Relaxed structures from a DFT study of an adatom of O on free-standing monolayer 2H-MoTe2

They can include metastable forms and reference structures, such as a clean host or a free molecule. Learned potentials proposed many of the starting structures, and made any amorphous part.

A slab (Mo36OTe72, charge +1, net moment 1 μB), relaxed in r2SCAN+rVV10:
109
Lattice="21.2375 0 0 -10.6187 18.3922 0 0 0 20" pbc="T T F"
Te 7.081 2.045 7.443
Te 10.618 2.043 7.443
Te 0.012 2.073 7.4
Te 17.69 2.074 7.398
Te 1.776 5.12 7.437
Te 5.313 5.11 7.443
Te 8.848 5.107 7.446
Te 12.386 5.112 7.443
Te 15.925 5.117 7.438
Te -3.539 8.178 7.442
Te 0.002 8.177 7.443
Te 3.538 8.174 7.448
Te 7.078 8.174 7.443
Te 10.621 8.172 7.443
Te 14.159 8.174 7.449
Te -5.305 11.239 7.442
Te -1.77 11.239 7.448
Te 1.768 11.241 7.443
Te 5.306 11.232 7.44
Te 12.393 11.234 7.44
Te -3.538 14.305 7.443
Te 0.001 14.304 7.443
Te 7.058 14.285 7.401
Te 10.642 14.283 7.399
Te -8.818 17.366 7.402
Te -5.296 17.371 7.437
Te -1.77 17.368 7.448
Te 1.76 17.371 7.438
Te 5.282 17.364 7.401
Te 3.538 2.041 7.459
Te 14.16 2.042 7.456
Te -1.769 5.106 7.459
Te 8.849 11.241 7.455
Te -7.08 14.307 7.459
Te 3.541 14.306 7.456
Te 8.85 17.369 7.494
Mo 7.08 0.004 9.242
Mo 10.618 0.001 9.242
Mo 0.1 0.06 9.206
Mo 17.598 0.062 9.204
Mo 19.47 3.024 9.229
Mo 1.747 3.082 9.235
Mo 5.317 3.07 9.24
Mo 8.851 3.062 9.241
Mo 12.383 3.071 9.239
Mo 15.951 3.075 9.234
Mo 0.014 6.136 9.24
Mo 3.543 6.127 9.242
Mo 7.081 6.134 9.242
Mo 10.617 6.131 9.242
Mo 14.159 6.126 9.241
Mo 17.686 6.138 9.24
Mo -5.307 9.199 9.242
Mo -1.768 9.192 9.242
Mo 1.769 9.201 9.242
Mo 5.31 9.196 9.242
Mo 8.851 9.188 9.24
Mo 12.387 9.198 9.242
Mo 3.544 12.25 9.24
Mo 14.159 12.247 9.241
Mo -3.541 12.265 9.242
Mo 0.001 12.263 9.242
Mo 7.062 12.28 9.235
Mo 10.635 12.278 9.235
Mo 8.851 15.205 9.205
Mo -5.3 15.337 9.241
Mo -1.767 15.321 9.242
Mo 1.764 15.338 9.24
Mo 5.337 15.343 9.231
Mo 12.358 15.347 9.231
Mo -7.077 18.362 9.235
Mo 3.543 18.364 9.234
Te 8.847 17.367 10.779
Te 3.533 2.04 11.016
Te 7.08 2.045 11.04
Te 10.621 2.044 11.04
Te 14.165 2.039 11.018
Te -1.769 5.094 11.014
Te 1.772 5.112 11.042
Te 5.312 5.109 11.04
Te 8.848 5.107 11.038
Te 12.387 5.109 11.04
Te 15.928 5.109 11.04
Te -3.539 8.175 11.041
Te 0.002 8.174 11.04
Te 3.539 8.173 11.037
Te 7.08 8.175 11.04
Te 10.619 8.173 11.04
Te 14.159 8.173 11.036
Te -5.307 11.241 11.042
Te -1.77 11.238 11.036
Te 1.77 11.242 11.041
Te 5.311 11.238 11.04
Te 8.849 11.246 11.02
Te 12.388 11.24 11.04
Te -7.09 14.313 11.017
Te -3.54 14.306 11.041
Te 0.003 14.305 11.04
Te 3.551 14.312 11.019
Te -8.844 17.374 11.05
Te -5.304 17.372 11.043
Te -1.77 17.369 11.036
Te 1.768 17.373 11.041
Te 5.308 17.373 11.049
Te 0.006 2.047 11.05
Te 17.696 2.047 11.051
Te 7.079 14.304 11.051
Te 10.621 14.303 11.052
O 8.832 17.357 12.602

A slab (Mo36OTe72, charge +1, net moment 1 μB), relaxed in r2SCAN+rVV10:
109
Lattice="21.2375 0 0 -10.6187 18.3922 0 0 0 20" pbc="T T F"
Te 10.591 2.054 8.062
Te 14.132 2.052 8.056
Te 17.682 2.056 8.106
Te -1.774 5.127 8.081
Te 5.293 5.095 8.131
Te 8.822 5.117 8.092
Te 12.358 5.124 8.065
Te 15.906 5.128 8.053
Te -3.537 8.183 8.066
Te 0.017 8.161 8.092
Te 3.548 8.157 8.117
Te 7.073 8.177 8.122
Te 10.599 8.195 8.096
Te 14.137 8.189 8.061
Te -5.303 11.236 8.076
Te -1.753 11.235 8.069
Te 1.789 11.229 8.098
Te 5.333 11.247 8.122
Te 8.86 11.269 8.14
Te 12.373 11.274 8.141
Te -7.051 14.3 8.11
Te -3.546 14.312 8.14
Te 0.013 14.295 8.071
Te 3.56 14.302 8.098
Te -5.286 17.355 8.122
Te -1.757 17.365 8.065
Te 1.758 17.365 8.061
Te 5.282 17.366 8.076
Te -0.024 2.02 8.188
Te 3.521 2.003 8.182
Te 7.039 2.041 8.151
Te 1.77 5.046 8.19
Te 7.117 14.331 8.165
Te 10.647 14.351 8.195
Te 8.848 17.399 8.212
Te -8.883 17.398 8.557
Mo 10.619 0.008 9.86
Mo 14.128 0.005 9.858
Mo 17.599 0.002 9.914
Mo -1.803 3.132 9.915
Mo 8.853 3.077 9.888
Mo 12.365 3.072 9.853
Mo 15.885 3.095 9.857
Mo -0.031 6.142 9.91
Mo 3.555 6.133 9.936
Mo 7.071 6.126 9.914
Mo 10.6 6.141 9.879
Mo 14.138 6.146 9.854
Mo 17.676 6.144 9.859
Mo -1.76 9.199 9.871
Mo 1.774 9.188 9.899
Mo 5.306 9.201 9.916
Mo 8.844 9.209 9.915
Mo 12.389 9.194 9.889
Mo 15.92 9.188 9.861
Mo -3.52 12.223 9.88
Mo -7.032 12.26 9.906
Mo 0.005 12.259 9.877
Mo 3.548 12.263 9.9
Mo 7.089 12.273 9.939
Mo -1.726 15.338 9.88
Mo 1.771 15.326 9.871
Mo 5.301 15.35 9.912
Mo -3.492 18.34 9.903
Mo 3.772 0.033 10.042
Mo 1.748 2.999 10.014
Mo 5.262 3.081 9.957
Mo 10.608 12.297 9.96
Mo 12.501 15.107 10.048
Mo -5.327 15.328 9.954
Mo 8.854 15.34 10.011
Mo 20.998 0.152 10.15
Te 7.099 2.038 11.682
Te 10.623 2.048 11.667
Te 14.125 2.059 11.65
Te 17.622 2.091 11.673
Te 1.752 5.132 11.72
Te 5.316 5.125 11.742
Te 8.855 5.11 11.693
Te 12.379 5.112 11.654
Te 15.896 5.13 11.654
Te -1.825 5.173 11.702
Te -3.545 8.178 11.656
Te -0.008 8.189 11.693
Te 3.535 8.186 11.717
Te 7.077 8.175 11.708
Te 10.621 8.168 11.69
Te 14.16 8.164 11.669
Te -5.269 11.188 11.683
Te -1.749 11.226 11.68
Te 1.768 11.24 11.684
Te 5.301 11.242 11.714
Te 8.846 11.233 11.737
Te 12.408 11.22 11.695
Te -3.481 14.274 11.67
Te 0.022 14.296 11.678
Te 3.523 14.31 11.688
Te 7.034 14.305 11.747
Te -1.7 17.361 11.692
Te 1.757 17.376 11.66
Te 5.216 17.389 11.706
Te 3.546 2.05 11.826
Te -0.131 2.228 11.83
Te -6.942 14.141 11.828
Te 10.621 14.312 11.823
Te -5.101 17.337 11.815
Te 8.611 17.396 11.807
Te -8.253 17.045 11.947
O -9.947 17.925 11.855

A slab (Mo36OTe72, charge +1, net moment 3 μB), relaxed in r2SCAN+rVV10:
109
Lattice="21.2375 0 0 -10.6187 18.3922 0 0 0 20" pbc="T T F"
Te 7.04 2.042 8.15
Te 10.589 2.067 8.075
Te 14.121 2.068 8.069
Te 17.668 2.076 8.11
Te -1.781 5.137 8.093
Te 8.823 5.128 8.111
Te 12.356 5.141 8.074
Te 15.902 5.141 8.073
Te -3.53 8.184 8.068
Te 0.019 8.156 8.111
Te 3.55 8.152 8.13
Te 7.081 8.188 8.124
Te 10.601 8.214 8.119
Te 14.136 8.2 8.08
Te -5.282 11.22 8.088
Te -1.745 11.228 8.082
Te 1.789 11.224 8.1
Te 5.334 11.242 8.138
Te 12.39 11.289 8.149
Te -6.99 14.269 8.077
Te -3.526 14.303 8.148
Te 0.013 14.289 8.075
Te 3.54 14.299 8.102
Te 7.065 14.318 8.118
Te -5.29 17.339 8.129
Te -1.767 17.371 8.088
Te 1.746 17.371 8.065
Te 5.263 17.373 8.094
Te -0.032 2.043 8.215
Te 3.509 1.987 8.205
Te 1.77 5.058 8.182
Te 5.294 5.086 8.155
Te 8.874 11.292 8.16
Te 8.805 17.403 8.214
Te 10.641 14.399 8.277
Te -8.909 17.368 8.611
Mo 10.618 0.019 9.87
Mo 14.106 0.017 9.866
Mo 17.579 0.034 9.922
Mo 8.841 3.075 9.901
Mo 12.356 3.093 9.867
Mo 15.879 3.102 9.871
Mo 19.413 3.152 9.93
Mo -0.022 6.124 9.925
Mo 3.538 6.123 9.948
Mo 7.069 6.146 9.926
Mo 10.605 6.15 9.894
Mo -3.558 6.162 9.874
Mo 14.13 6.156 9.87
Mo -5.299 9.175 9.875
Mo -1.763 9.193 9.884
Mo 1.779 9.191 9.909
Mo 5.315 9.187 9.926
Mo 8.835 9.223 9.929
Mo 12.394 9.218 9.906
Mo -7 12.247 9.922
Mo -3.508 12.219 9.894
Mo 0.015 12.253 9.886
Mo 3.536 12.261 9.905
Mo 7.082 12.302 9.944
Mo -1.715 15.329 9.891
Mo 1.757 15.33 9.877
Mo 5.286 15.333 9.914
Mo -3.517 18.359 9.92
Mo 1.76 3.044 10.026
Mo 5.273 3.05 9.971
Mo 10.635 12.288 9.978
Mo -5.296 15.318 9.97
Mo 8.698 15.355 10.003
Mo 3.796 0.016 10.063
Mo -8.575 15.046 10.064
Mo 20.941 0.168 10.169
Te 7.104 2.041 11.711
Te 10.621 2.057 11.679
Te 14.114 2.069 11.661
Te 17.609 2.105 11.693
Te 5.317 5.117 11.742
Te 8.854 5.121 11.702
Te 12.376 5.126 11.675
Te 15.892 5.141 11.664
Te -1.832 5.185 11.72
Te -3.538 8.18 11.682
Te -0.004 8.185 11.699
Te 3.538 8.184 11.725
Te 7.081 8.186 11.73
Te 10.621 8.188 11.7
Te 14.16 8.175 11.683
Te -5.246 11.169 11.699
Te -1.738 11.221 11.691
Te 1.772 11.238 11.7
Te 5.3 11.241 11.711
Te 12.426 11.238 11.722
Te 8.851 11.261 11.744
Te -3.455 14.266 11.688
Te 0.027 14.291 11.691
Te 3.506 14.309 11.692
Te -1.705 17.366 11.692
Te 1.748 17.379 11.672
Te 5.195 17.388 11.701
Te 3.537 2.035 11.841
Te -0.134 2.252 11.842
Te 1.755 5.147 11.755
Te 6.984 14.295 11.79
Te 10.6 14.388 11.762
Te -5.093 17.328 11.842
Te 8.555 17.387 11.822
O -9.938 17.901 11.759
Te -6.869 14.1 11.891
Te -8.252 16.996 11.935

A slab (Mo36OTe72, charge +1, net moment 3 μB), relaxed in HSE06:
109
Lattice="21.0747 0 0 -10.5374 18.2512 0 0 0 20" pbc="T T F"
Te 10.508 2.048 8.081
Te 14.013 2.047 8.077
Te 17.531 2.055 8.122
Te -1.768 5.097 8.1
Te 8.755 5.084 8.117
Te 12.261 5.097 8.082
Te 15.78 5.097 8.083
Te -3.504 8.117 8.077
Te 0.018 8.087 8.121
Te 3.524 8.084 8.138
Te 7.027 8.12 8.129
Te 10.52 8.147 8.125
Te 14.028 8.132 8.085
Te -5.24 11.127 8.095
Te -1.733 11.138 8.089
Te 1.774 11.133 8.107
Te 5.293 11.152 8.147
Te -6.933 14.152 8.086
Te 0.011 14.176 8.083
Te 3.512 14.185 8.108
Te 7.009 14.202 8.125
Te -5.248 17.201 8.133
Te -1.754 17.234 8.097
Te 1.732 17.234 8.074
Te 5.221 17.235 8.104
Te -0.033 2.03 8.237
Te 3.487 1.968 8.225
Te 6.991 2.02 8.153
Te 1.756 5.02 8.179
Te 5.254 5.043 8.165
Te 8.805 11.199 8.164
Te 12.299 11.197 8.16
Te -3.503 14.19 8.16
Te 8.735 17.265 8.229
Te 10.558 14.278 8.291
Te -8.837 17.224 8.629
Mo 10.536 0.017 9.87
Mo 13.996 0.012 9.868
Mo 17.442 0.028 9.928
Mo 8.772 3.045 9.901
Mo 12.262 3.064 9.866
Mo 15.756 3.073 9.874
Mo 19.255 3.134 9.935
Mo -3.528 6.112 9.876
Mo -0.017 6.069 9.927
Mo 3.501 6.067 9.949
Mo 7.016 6.095 9.926
Mo 10.522 6.099 9.893
Mo 14.022 6.106 9.869
Mo -1.75 9.119 9.884
Mo 1.766 9.116 9.909
Mo 5.275 9.111 9.925
Mo 8.765 9.147 9.928
Mo 12.302 9.14 9.906
Mo 15.815 9.1 9.875
Mo -6.939 12.146 9.924
Mo -3.481 12.119 9.895
Mo 0.013 12.156 9.886
Mo 3.507 12.163 9.904
Mo 7.029 12.203 9.944
Mo -1.704 15.208 9.892
Mo 1.744 15.207 9.877
Mo 5.241 15.209 9.915
Mo -3.493 18.215 9.922
Mo 1.753 3.043 10.029
Mo 5.251 3.022 9.972
Mo 10.55 12.178 9.979
Mo -5.257 15.206 9.976
Mo 8.625 15.228 10.006
Mo 3.785 0.002 10.07
Mo -8.503 14.913 10.069
Mo 20.779 0.16 10.182
Te 7.057 2.019 11.709
Te 10.54 2.038 11.671
Te 14.003 2.049 11.655
Te 17.469 2.086 11.69
Te -1.82 5.149 11.718
Te 5.278 5.077 11.734
Te 8.787 5.077 11.694
Te 12.28 5.083 11.666
Te 15.769 5.1 11.657
Te -3.512 8.114 11.675
Te -0.005 8.12 11.69
Te 3.512 8.117 11.717
Te 7.027 8.118 11.722
Te 10.54 8.12 11.69
Te 14.052 8.107 11.676
Te -5.202 11.075 11.695
Te -1.724 11.131 11.685
Te 1.758 11.147 11.691
Te 12.334 11.144 11.713
Te 5.259 11.15 11.702
Te 8.78 11.164 11.739
Te -3.428 14.152 11.681
Te 0.026 14.178 11.684
Te 3.476 14.193 11.687
Te -1.689 17.229 11.685
Te 1.732 17.241 11.664
Te 5.148 17.249 11.696
Te 3.52 2.02 11.831
Te -0.137 2.247 11.832
Te 1.742 5.114 11.762
Te 6.925 14.177 11.787
Te 10.513 14.259 11.755
Te -5.044 17.192 11.847
Te 8.483 17.242 11.82
O -9.846 17.789 11.766
Te -6.812 13.981 11.891
Te -8.187 16.854 11.926

A slab (Mo36OTe72), relaxed in HSE06:
109
Lattice="21.0747 0 0 -10.5374 18.2512 0 0 0 20" pbc="T T F"
Te 7.026 2.028 7.438
Te 10.536 2.028 7.438
Te 0.009 2.053 7.403
Te 17.553 2.052 7.404
Te 1.76 5.079 7.433
Te 5.27 5.07 7.438
Te 12.293 5.07 7.438
Te 15.803 5.079 7.433
Te -3.512 8.113 7.439
Te -0.001 8.113 7.439
Te 7.025 8.11 7.438
Te 10.538 8.11 7.438
Te 5.262 11.145 7.433
Te 12.3 11.145 7.433
Te -5.266 11.152 7.439
Te 1.754 11.152 7.439
Te -3.511 14.193 7.439
Te -0.002 14.193 7.439
Te 7.007 14.174 7.403
Te 10.555 14.174 7.403
Te -8.754 17.232 7.403
Te -5.258 17.235 7.433
Te 1.746 17.235 7.433
Te 5.242 17.232 7.403
Te 3.51 2.026 7.459
Te 14.053 2.025 7.459
Te -1.756 5.066 7.461
Te 8.781 5.069 7.451
Te 3.511 8.112 7.452
Te 14.051 8.111 7.452
Te -1.756 11.153 7.453
Te 8.781 11.156 7.459
Te -7.028 14.196 7.46
Te 3.515 14.196 7.46
Te -1.756 17.235 7.452
Te 8.781 17.237 7.499
Mo 7.018 0.005 9.23
Mo 10.545 0.005 9.23
Mo 0.096 0.055 9.205
Mo 17.466 0.054 9.205
Mo 5.28 3.048 9.228
Mo 8.781 3.032 9.23
Mo 12.282 3.048 9.228
Mo 19.319 3.002 9.221
Mo 1.73 3.059 9.224
Mo 15.832 3.059 9.224
Mo 0.016 6.09 9.229
Mo 3.513 6.074 9.23
Mo 7.017 6.087 9.23
Mo 10.545 6.087 9.23
Mo 14.049 6.074 9.23
Mo 17.546 6.09 9.23
Mo -5.259 9.13 9.232
Mo -1.756 9.116 9.232
Mo 1.747 9.13 9.232
Mo 5.277 9.129 9.23
Mo 8.781 9.112 9.228
Mo 12.285 9.129 9.23
Mo 3.514 12.149 9.229
Mo 14.048 12.149 9.229
Mo -3.52 12.171 9.232
Mo 0.008 12.171 9.232
Mo 6.996 12.18 9.224
Mo 10.566 12.18 9.224
Mo 8.781 15.098 9.204
Mo -5.254 15.219 9.229
Mo -1.756 15.198 9.232
Mo 1.742 15.219 9.229
Mo 5.302 15.228 9.221
Mo 12.26 15.228 9.221
Mo -7.022 18.219 9.224
Mo 3.51 18.219 9.224
Te 8.781 17.236 10.781
Te 0.006 2.034 11.032
Te 3.507 2.024 10.993
Te 7.024 2.028 11.022
Te 10.538 2.028 11.022
Te 14.056 2.024 10.993
Te 17.556 2.034 11.032
Te -1.756 5.056 10.994
Te 1.758 5.073 11.024
Te 5.269 5.068 11.022
Te 8.781 5.069 11.01
Te 12.293 5.068 11.022
Te 15.804 5.072 11.024
Te -3.512 8.11 11.024
Te -0.001 8.11 11.024
Te 3.512 8.111 11.01
Te 7.026 8.111 11.021
Te 10.536 8.111 11.021
Te 14.05 8.111 11.01
Te 5.266 11.149 11.024
Te 12.296 11.15 11.024
Te -5.269 11.154 11.023
Te -1.756 11.153 11.012
Te 1.757 11.154 11.023
Te 8.781 11.16 10.993
Te -7.036 14.201 10.994
Te -3.513 14.195 11.023
Te 0.001 14.195 11.023
Te 3.523 14.201 10.994
Te 7.022 14.186 11.032
Te 10.54 14.186 11.032
Te -8.772 17.238 11.032
Te -5.265 17.236 11.024
Te -1.756 17.237 11.01
Te 1.752 17.236 11.024
Te 5.26 17.238 11.032
O 8.78 17.235 12.597

A slab (Mo36OTe72, charge -1, net moment 1 μB), relaxed in r2SCAN+rVV10:
109
Lattice="21.2375 0 0 -10.6187 18.3922 0 0 0 20" pbc="T T F"
Te 0.017 2.115 7.406
Te 17.705 2.064 7.435
Te 7.019 14.251 7.401
Te 5.295 17.353 7.436
Te 7.078 2.043 7.48
Te 10.622 2.042 7.48
Te 14.173 2.035 7.501
Te 3.528 2.055 7.5
Te -1.77 5.113 7.502
Te 1.774 5.141 7.466
Te 5.309 5.113 7.48
Te 8.85 5.108 7.491
Te 12.391 5.107 7.479
Te 15.928 5.116 7.471
Te -3.54 8.178 7.476
Te -0.006 8.184 7.475
Te 3.53 8.179 7.486
Te 7.075 8.173 7.479
Te 10.618 8.176 7.48
Te 14.159 8.173 7.491
Te -5.305 11.236 7.482
Te -1.771 11.239 7.488
Te 1.757 11.238 7.475
Te 5.282 11.218 7.467
Te 8.833 11.246 7.499
Te 12.391 11.237 7.48
Te -7.056 14.293 7.474
Te -3.533 14.302 7.48
Te -0.005 14.302 7.476
Te 3.533 14.301 7.501
Te 10.642 14.293 7.465
Te -8.819 17.36 7.457
Te -5.303 17.369 7.482
Te -1.768 17.369 7.491
Te 1.764 17.366 7.471
Te 8.895 17.342 7.575
Mo 17.605 0.055 9.235
Mo 0.139 0.165 9.25
Mo 8.759 15.122 9.249
Mo 7.079 0.005 9.277
Mo 10.632 0.002 9.276
Mo 19.482 3.03 9.262
Mo 1.733 3.118 9.267
Mo 5.318 3.076 9.274
Mo 8.851 3.056 9.276
Mo 12.385 3.068 9.274
Mo 15.971 3.08 9.267
Mo 3.537 6.136 9.275
Mo 7.073 6.135 9.276
Mo 10.628 6.134 9.276
Mo 14.162 6.119 9.276
Mo 17.679 6.145 9.274
Mo 0.018 6.152 9.274
Mo -5.299 9.196 9.277
Mo -1.773 9.191 9.277
Mo 1.754 9.205 9.276
Mo 5.303 9.193 9.275
Mo 8.843 9.185 9.273
Mo 12.384 9.197 9.276
Mo 3.528 12.234 9.273
Mo -7.07 12.255 9.275
Mo -3.54 12.262 9.278
Mo 0.002 12.265 9.277
Mo 7.014 12.266 9.267
Mo 10.633 12.264 9.27
Mo -8.808 15.315 9.266
Mo -5.296 15.319 9.275
Mo -1.765 15.316 9.277
Mo 1.747 15.335 9.273
Mo 5.345 15.329 9.262
Mo 3.547 18.347 9.266
Mo -7.075 18.38 9.271
Te 8.897 17.34 10.768
Te 14.179 2.031 11.038
Te 3.523 2.054 11.042
Te -1.77 5.101 11.039
Te 8.832 11.251 11.042
Te 3.543 14.307 11.039
Te 7.076 2.044 11.072
Te 10.624 2.042 11.072
Te 17.713 2.032 11.077
Te 0.013 2.094 11.114
Te 1.772 5.133 11.079
Te 5.307 5.112 11.07
Te 8.85 5.108 11.062
Te 12.392 5.105 11.072
Te 15.932 5.106 11.075
Te -3.54 8.174 11.077
Te -0.006 8.18 11.077
Te 3.531 8.178 11.066
Te 7.076 8.175 11.071
Te 10.616 8.178 11.071
Te 14.158 8.172 11.063
Te -5.307 11.237 11.072
Te -1.771 11.239 11.067
Te 1.761 11.24 11.077
Te 5.288 11.224 11.078
Te 12.387 11.243 11.069
Te -7.065 14.298 11.071
Te -3.535 14.303 11.074
Te -0.001 14.303 11.077
Te 7.035 14.265 11.117
Te 10.629 14.307 11.064
Te -8.839 17.364 11.072
Te -5.31 17.37 11.068
Te -1.767 17.37 11.063
Te 1.774 17.367 11.075
Te 5.325 17.362 11.075
O 8.849 17.374 12.599

A slab (Mo36OTe72, charge -1, net moment 1 μB), relaxed in r2SCAN+rVV10:
109
Lattice="21.2375 0 0 -10.6187 18.3922 0 0 0 20" pbc="T T F"
Te 10.58 2.048 8.077
Te 17.663 2.049 8.122
Te 14.121 2.051 8.067
Te -1.788 5.15 8.086
Te 5.273 5.069 8.147
Te 8.803 5.105 8.114
Te 12.345 5.125 8.085
Te 15.895 5.13 8.06
Te -3.544 8.196 8.07
Te 0.013 8.18 8.087
Te 3.547 8.156 8.129
Te 7.069 8.172 8.141
Te 10.59 8.194 8.104
Te 14.127 8.198 8.074
Te -5.296 11.239 8.069
Te -1.743 11.239 8.069
Te 1.799 11.234 8.104
Te 5.335 11.247 8.121
Te 8.856 11.271 8.145
Te -7.044 14.308 8.134
Te -3.525 14.297 8.148
Te 0.029 14.289 8.073
Te 3.57 14.298 8.1
Te -5.231 17.317 8.081
Te -1.733 17.351 8.076
Te 1.772 17.358 8.077
Te 5.285 17.362 8.082
Te 7.02 2.016 8.172
Te -0.058 2.062 8.188
Te 1.754 5.093 8.152
Te 12.369 11.289 8.168
Te 7.143 14.346 8.211
Te 10.659 14.371 8.197
Te 8.849 17.415 8.198
Te 3.462 1.969 8.261
Te -8.877 17.444 8.598
Mo 10.634 0.001 9.871
Mo 14.138 0.005 9.869
Mo 8.84 3.058 9.903
Mo 12.353 3.066 9.865
Mo 15.865 3.098 9.864
Mo 19.401 3.159 9.915
Mo 3.53 6.128 9.94
Mo 7.047 6.116 9.927
Mo 10.583 6.144 9.891
Mo -0.024 6.173 9.906
Mo 14.135 6.151 9.861
Mo 17.659 6.161 9.859
Mo -1.758 9.21 9.869
Mo 1.768 9.196 9.899
Mo 5.3 9.211 9.921
Mo 8.849 9.212 9.925
Mo 12.372 9.191 9.897
Mo 15.916 9.204 9.864
Mo -3.51 12.207 9.883
Mo 7.082 12.247 9.946
Mo -6.999 12.254 9.911
Mo 0.014 12.26 9.879
Mo 3.56 12.265 9.904
Mo -1.7 15.321 9.887
Mo 1.782 15.309 9.878
Mo 5.283 15.356 9.92
Mo -3.473 18.301 9.916
Mo 6.981 18.371 9.922
Mo 1.645 3.117 10.005
Mo 5.254 3.064 9.973
Mo 10.581 12.315 9.968
Mo -5.287 15.328 9.957
Mo 8.905 15.394 10.028
Mo 20.948 0.189 10.137
Mo 12.49 15.132 10.051
Mo -6.724 18.31 10.053
Te 7.079 2.008 11.692
Te 10.615 2.039 11.678
Te 14.118 2.059 11.659
Te 17.612 2.085 11.666
Te 5.288 5.104 11.75
Te 8.836 5.1 11.699
Te 12.371 5.114 11.656
Te 15.891 5.135 11.657
Te -1.835 5.198 11.692
Te 1.729 5.177 11.749
Te -3.549 8.191 11.652
Te -0.013 8.204 11.693
Te 3.529 8.186 11.711
Te 7.069 8.173 11.707
Te 10.614 8.171 11.702
Te 14.153 8.175 11.669
Te -5.26 11.191 11.696
Te -1.739 11.226 11.682
Te 1.777 11.242 11.683
Te 5.3 11.242 11.727
Te 8.842 11.236 11.749
Te 12.406 11.239 11.683
Te -3.462 14.254 11.67
Te 0.037 14.286 11.687
Te 3.532 14.303 11.7
Te 7.059 14.318 11.722
Te -1.675 17.343 11.7
Te 1.772 17.365 11.664
Te 5.223 17.384 11.719
Te 3.456 2.01 11.763
Te -0.167 2.265 11.823
Te -6.938 14.157 11.814
Te 10.634 14.323 11.834
Te 8.631 17.414 11.839
O -9.888 18.056 11.829
Te -8.256 17.07 11.94
Te -5.043 17.289 11.871

A slab (Mo36OTe72, charge -1, net moment 1 μB), relaxed in HSE06:
109
Lattice="21.0747 0 0 -10.5374 18.2512 0 0 0 20" pbc="T T F"
Te 17.573 2.045 7.446
Te 0.019 2.11 7.407
Te 6.961 14.137 7.406
Te 5.259 17.219 7.447
Te 3.501 2.041 7.508
Te 7.025 2.027 7.486
Te 10.542 2.027 7.483
Te 14.069 2.017 7.512
Te -1.756 5.076 7.512
Te 1.763 5.107 7.471
Te 5.27 5.075 7.482
Te 8.785 5.068 7.496
Te 12.298 5.067 7.483
Te 15.808 5.077 7.475
Te -3.511 8.117 7.479
Te -0.005 8.123 7.479
Te 3.504 8.117 7.492
Te 7.022 8.109 7.482
Te 10.538 8.113 7.486
Te 14.053 8.109 7.497
Te -5.263 11.149 7.487
Te 5.24 11.129 7.472
Te 12.299 11.149 7.484
Te -1.757 11.154 7.494
Te 1.744 11.153 7.479
Te 8.764 11.158 7.509
Te -6.993 14.178 7.471
Te -3.504 14.193 7.486
Te -0.004 14.192 7.48
Te 3.507 14.193 7.512
Te 10.559 14.181 7.483
Te -8.755 17.227 7.48
Te -5.261 17.235 7.485
Te -1.751 17.236 7.497
Te 1.751 17.232 7.475
Te 8.831 17.207 7.596
Mo 17.469 0.054 9.244
Mo 7.026 0.002 9.274
Mo 10.553 0.004 9.274
Mo 0.132 0.195 9.259
Mo 8.785 3.031 9.274
Mo 12.289 3.045 9.271
Mo 19.335 3.007 9.264
Mo 1.722 3.103 9.267
Mo 5.279 3.056 9.272
Mo 15.854 3.062 9.266
Mo 0.021 6.11 9.272
Mo 3.514 6.089 9.273
Mo 7.019 6.088 9.273
Mo 10.549 6.086 9.274
Mo 14.055 6.069 9.274
Mo 17.541 6.102 9.272
Mo -5.256 9.125 9.275
Mo -1.758 9.12 9.275
Mo 1.739 9.136 9.274
Mo 5.266 9.121 9.273
Mo 8.773 9.111 9.272
Mo 12.293 9.126 9.274
Mo 3.499 12.136 9.273
Mo -7.013 12.16 9.274
Mo -3.513 12.169 9.276
Mo 0.004 12.172 9.275
Mo 6.954 12.167 9.268
Mo 10.555 12.161 9.271
Mo 8.673 14.997 9.26
Mo -8.719 15.178 9.268
Mo -5.254 15.202 9.274
Mo -1.75 15.199 9.275
Mo 1.73 15.22 9.273
Mo 5.306 15.212 9.265
Mo -7.01 18.241 9.271
Mo 3.519 18.2 9.267
Te 8.833 17.206 10.772
Te 3.498 2.042 11.033
Te 14.072 2.016 11.026
Te -1.756 5.067 11.028
Te 8.763 11.161 11.033
Te 3.514 14.197 11.029
Te 7.023 2.028 11.061
Te 10.544 2.027 11.063
Te 17.577 2.021 11.073
Te 0.019 2.099 11.12
Te 1.762 5.101 11.071
Te 5.269 5.074 11.063
Te 8.784 5.069 11.051
Te 12.298 5.065 11.063
Te 15.811 5.07 11.068
Te -3.511 8.114 11.069
Te -0.005 8.12 11.069
Te 3.505 8.116 11.055
Te 7.022 8.11 11.064
Te 10.537 8.114 11.061
Te 14.053 8.108 11.053
Te -5.265 11.149 11.063
Te 5.244 11.133 11.072
Te -1.756 11.154 11.057
Te 1.746 11.153 11.07
Te 12.297 11.153 11.063
Te 6.971 14.143 11.123
Te -6.999 14.182 11.074
Te -3.506 14.194 11.064
Te -0.001 14.193 11.07
Te 10.552 14.189 11.054
Te -8.766 17.23 11.056
Te -5.266 17.236 11.062
Te -1.751 17.238 11.053
Te 1.759 17.234 11.069
Te 5.282 17.228 11.072
O 8.776 17.243 12.594
